Relaxed point defects in Hg2BeTe3 (Cc)

Each is one defect in a periodic cell, named by the atoms that it adds and removes. Nearby atoms may have rearranged, and its site needn't be the most stable one. Unless it was free, the lattice is the bulk crystal's, which may come from another functional.

One Hg vacancy (Be10Hg19Te30), relaxed in r2SCAN+rVV10:
59
Lattice="-10.0027 0 7.0713 -8.8977 -6.6374 -7.1994 17.7954 0 14.3988" pbc="T T T"
Te -8.525 -5.524 -4.731
Be -6.357 -5.61 -3.642
Te -13.966 -5.739 -1.19
Te -6.413 -5.74 -1.135
Te -2.566 -3.046 -0.767
Hg -11.379 -5.491 -0.091
Hg -3.8 -5.473 -0.092
Hg -7.513 -3.374 -0.012
Te -3.777 -0.844 2.417
Te -11.08 -5.537 2.723
Te -3.534 -5.506 2.752
Te -7.643 -3.55 2.793
Te -0.088 -3.587 2.761
Be -8.754 -5.614 3.482
Be -1.211 -5.622 3.518
Hg -12.475 -3.196 3.503
Hg -4.918 -3.163 3.51
Hg -1.107 -1.015 3.456
Hg 2.576 -3.206 3.595
Te -8.814 -5.773 5.978
Te -1.275 -5.755 6.02
Te 6.526 -5.847 6.077
Te -5.111 -3.027 6.324
Te -0.954 -1.112 6.304
Te 2.546 -3.039 6.41
Te 6.582 -1.143 6.442
Te -8.634 -0.847 6.469
Hg -9.755 -3.315 6.998
Hg -6.229 -5.504 7.101
Hg 1.314 -5.468 7.135
Hg 5.286 -3.62 7.094
Hg -2.418 -3.39 7.106
Be -6.28 -1.004 7.065
Be 1.351 -1.028 7.129
Te -6.242 -0.876 9.585
Te 1.295 -0.893 9.638
Te 8.843 -0.897 9.664
Te -5.972 -5.513 9.907
Te -2.476 -3.625 9.912
Te 5.085 -3.601 9.94
Te 1.586 -5.496 9.959
Be -3.658 -5.644 10.703
Be 3.915 -5.608 10.705
Hg 7.839 -3.383 10.686
Hg -3.661 -1.208 10.705
Hg 3.907 -1.166 10.709
Hg 11.435 -1.174 10.75
Hg 0.198 -3.197 10.903
Te 7.614 -3.063 13.504
Te 4.13 -1.16 13.534
Te -0.186 -3.255 13.648
Te 11.726 -1.103 13.575
Hg 2.514 -3.402 14.232
Be -1.06 -1.065 14.226
Be 6.465 -1.041 14.274
Be 14.073 -0.974 14.282
Te 6.453 -0.876 16.779
Te 2.641 -3.605 17.085
Hg 8.993 -1.105 18.095
